Relaxed point defects in AgCa2TaO6 (P21/m)

Each is one defect in a periodic cell, named by the atoms that it adds and removes. Nearby atoms may have rearranged, and its site needn't be the most stable one. Unless it was free, the lattice is the bulk crystal's, which may come from another functional.

Mn in place of one Ta atom (Ag8Ca16MnO48Ta7, charge +1, atomic moments summing to 1 μB), loosely relaxed in r2SCAN:
80
Lattice="-4.6535 7.5187 -5.758 -4.6535 -7.5187 -5.758 -11.775 0 0.1625" pbc="T T T"
Ag -21.032 0.006 -11.306
O -13.429 -0.324 -10.481
O -19.282 -0.266 -10.351
O -11.111 0.338 -9.304
O -17.235 0.273 -9.19
Ca -10.13 -1.936 -8.923
Ca -15.988 -1.931 -8.803
O -7.459 1.798 -8.764
O -13.415 1.879 -8.832
Ta -6.983 -3.672 -8.639
Ta -12.881 0.001 -8.552
Ta -12.896 -3.775 -8.533
Mn -6.951 0.067 -8.513
Ta -18.733 3.74 -8.454
Ca -9.745 1.918 -8.368
O -12.368 -1.885 -8.283
O -18.227 -1.808 -8.187
Ca -15.653 1.882 -8.193
O -8.531 -0.426 -8.108
O -8.71 4.073 -7.851
O -8.724 -3.346 -7.814
O -14.669 -0.336 -7.828
O -14.618 4.107 -7.767
O -14.623 -3.4 -7.722
O -6.401 0.37 -6.811
O -12.275 -4.117 -6.655
O -6.384 -4.064 -6.732
O -12.274 3.436 -6.663
O -6.357 3.435 -6.72
O -12.324 0.319 -6.641
Ca -7.613 -1.912 -6.103
O -9.847 1.855 -6.076
Ca -7.646 5.63 -6.111
O -9.815 -5.639 -6.033
Ca -13.565 -1.887 -6.005
Ca -13.542 5.66 -6.017
O -15.728 -5.63 -5.91
O -15.717 1.884 -5.92
Ag -4.657 -3.756 -5.753
Ag -10.548 -3.77 -5.681
Ag -10.572 -0.006 -5.686
Ag -10.542 3.752 -5.693
Ag -16.434 0.001 -5.616
Ag -16.413 3.768 -5.591
O -5.35 -1.872 -5.428
O -5.333 5.643 -5.428
Ca -7.529 -5.64 -5.34
O -11.266 -1.891 -5.348
Ca -7.563 1.926 -5.33
O -11.231 5.648 -5.343
Ca -13.477 -5.678 -5.23
Ca -13.426 1.898 -5.216
O -8.816 -0.329 -4.752
O -8.826 -3.42 -4.708
O -8.821 4.076 -4.707
O -14.711 -3.473 -4.59
O -14.721 -0.317 -4.614
O -14.7 4.111 -4.617
O -6.488 0.388 -3.652
O -12.383 -4.241 -3.552
O -6.487 -4.129 -3.628
O -6.501 3.41 -3.597
O -12.378 0.359 -3.548
O -12.373 3.428 -3.507
Ca -11.295 -1.86 -3.058
Ca -5.4 -1.89 -3.141
O -8.796 1.874 -3.075
O -2.859 1.906 -3.095
Ta -8.221 -3.757 -2.804
Ta -8.206 0.005 -2.816
Ta -2.323 0.029 -2.845
O -7.66 -1.876 -2.57
Ca -5.124 1.888 -2.566
O -13.545 -1.902 -2.485
Ca -11.045 1.869 -2.444
O -4.055 -0.392 -2.07
O -9.937 -0.371 -2.003
O -1.68 0.329 -0.985
O -7.585 0.339 -0.92
Ag -5.851 -0.002 0.051

Mn in place of one Ta atom (Ag16Ca32MnO96Ta15, atomic moments summing to 2 μB), relaxed in r2SCAN:
160
Lattice="-2.4679 7.5187 11.6784 -2.4679 -7.5187 11.6784 10.541 7.5187 5.6768" pbc="T T T"
Ag 0.029 0.008 0.054
O 1.853 1.822 2.672
Ca -0.414 1.881 3.18
O 0.708 -0.324 3.579
O 2.942 3.431 4.794
Ca 7.544 5.636 5.322
O -0.515 1.871 5.481
Ag -1.232 3.753 5.831
Ag 4.66 3.768 5.767
O 3.944 5.646 6.098
Ca 1.785 1.879 6.176
O 6.384 4.102 6.741
O 0.495 -0.338 6.796
O 0.49 4.099 6.816
O 2.826 0.366 7.884
O 2.828 3.395 7.912
O 8.738 7.868 7.855
O 0.541 1.88 8.449
Ca 3.892 5.641 8.387
Ta 6.984 3.755 8.642
Ta 6.987 7.516 8.642
Ta 1.096 -0.002 8.71
Ta 1.093 3.76 8.719
O 7.545 5.635 8.908
O 1.655 -1.88 8.982
Ca 4.176 1.876 8.977
O 1.644 5.639 8.988
Ca -1.715 -5.637 9.076
Ca -1.707 1.878 9.05
O -0.642 -3.389 9.526
O -0.638 -0.372 9.509
O -0.642 4.124 9.526
O 5.255 4.13 9.45
O 5.255 7.148 9.451
O 7.596 3.412 10.536
O 7.581 7.859 10.543
O 1.703 0.352 10.602
O 1.696 3.419 10.621
O 1.693 7.858 10.638
Ca 0.402 -1.89 11.242
Ca 6.3 5.637 11.16
O -1.757 1.873 11.34
O 4.132 1.884 11.272
Ca 0.401 5.644 11.261
O 4.129 9.394 11.271
O -1.755 -5.633 11.37
Ag 9.306 7.524 11.515
Ag 3.419 0.001 11.597
Ag 3.418 3.766 11.604
Ag 3.423 7.513 11.596
O 8.599 5.643 11.842
O 2.696 -1.879 11.924
Ca 0.538 1.883 12.043
Ca 6.435 1.876 11.959
O 2.701 5.647 11.954
Ca 6.427 9.401 11.952
O 5.138 -0.339 12.588
O -0.754 4.089 12.644
O 5.142 4.1 12.58
O 5.147 7.178 12.57
O -0.748 -3.443 12.672
O -0.753 -0.343 12.658
O -0.689 7.216 12.707
O 1.605 -4.138 13.735
O 1.592 0.366 13.744
O 7.473 3.396 13.673
O 7.471 7.89 13.662
O 7.472 10.908 13.663
O 1.587 3.417 13.755
O 1.475 7.836 13.845
Ca 8.542 5.635 14.134
Ca 2.655 -1.88 14.218
O 5.184 1.882 14.227
O 5.181 9.403 14.205
O -0.682 1.894 14.302
Ca 2.603 5.64 14.254
Ta 5.749 0.004 14.494
Ta -0.149 3.812 14.548
Ta 5.737 3.763 14.481
Ta 5.741 7.522 14.471
Ta 5.742 11.283 14.472
Ta -0.129 -3.807 14.568
Ta -0.141 0.003 14.557
Mn -0.138 7.524 14.565
O 6.293 5.644 14.744
O 0.402 -1.892 14.813
Ca 2.932 1.885 14.817
O 0.339 5.697 14.775
Ca 2.938 9.411 14.823
Ca -2.934 1.88 14.896
O 4.017 -0.373 15.298
O 4.005 4.139 15.289
O 3.987 7.17 15.256
O 4.008 11.641 15.288
O -1.867 -3.417 15.359
O -1.872 -0.369 15.372
O -1.887 4.132 15.377
O 6.381 0.339 16.38
O 0.467 3.441 16.444
O 6.35 3.417 16.377
O 0.413 7.824 16.409
O 6.339 7.864 16.37
O 6.344 10.936 16.373
O 0.472 0.342 16.458
Ca 5.055 5.648 16.998
Ca -0.786 5.683 17.03
Ca -0.819 -1.882 17.074
O 2.906 1.879 17.107
O 2.882 9.401 17.098
O -2.978 1.879 17.191
Ag 8.069 11.27 17.348
Ag 2.195 0 17.44
Ag 2.191 3.759 17.428
Ag 8.069 3.76 17.365
Ag 2.161 7.51 17.385
Ag 8.064 7.518 17.352
Ag -3.701 -0.001 17.518
Ag -3.69 3.761 17.52
O 1.474 5.633 17.747
O 7.352 5.64 17.685
O 7.379 13.155 17.693
Ca 5.204 1.87 17.793
Ca 5.185 9.401 17.792
Ca -0.684 1.89 17.872
O 3.921 -0.345 18.421
O 3.91 4.102 18.416
O 3.881 7.179 18.412
O -1.985 -0.351 18.513
O -1.964 4.112 18.492
O 6.254 3.381 19.502
O 6.243 7.892 19.496
O 6.25 10.913 19.504
O 0.355 0.373 19.605
O 0.36 3.389 19.59
O 3.965 1.875 20.048
Ca 1.433 5.637 20.041
Ca 7.327 5.633 19.976
Ca 7.318 13.142 19.967
O -1.937 1.88 20.132
O 3.957 9.398 20.051
Ta 4.522 3.756 20.311
Ta 4.51 7.514 20.3
Ta -1.378 0.002 20.405
Ta -1.375 3.76 20.397
O 5.075 5.637 20.565
Ca 1.717 1.883 20.658
O 2.786 4.123 21.119
O 2.782 7.145 21.125
O -3.108 -0.365 21.23
O 5.117 3.419 22.212
O 5.12 7.858 22.205
O -0.786 3.407 22.301
Ca 3.823 5.642 22.834
Ag 0.94 3.758 23.274
O 6.126 5.635 23.52
Ca -1.964 1.834 23.765
O 2.663 4.107 24.256
O 5.009 7.892 25.346
Ca 6.083 5.643 25.816
O 3.834 5.639 26.419
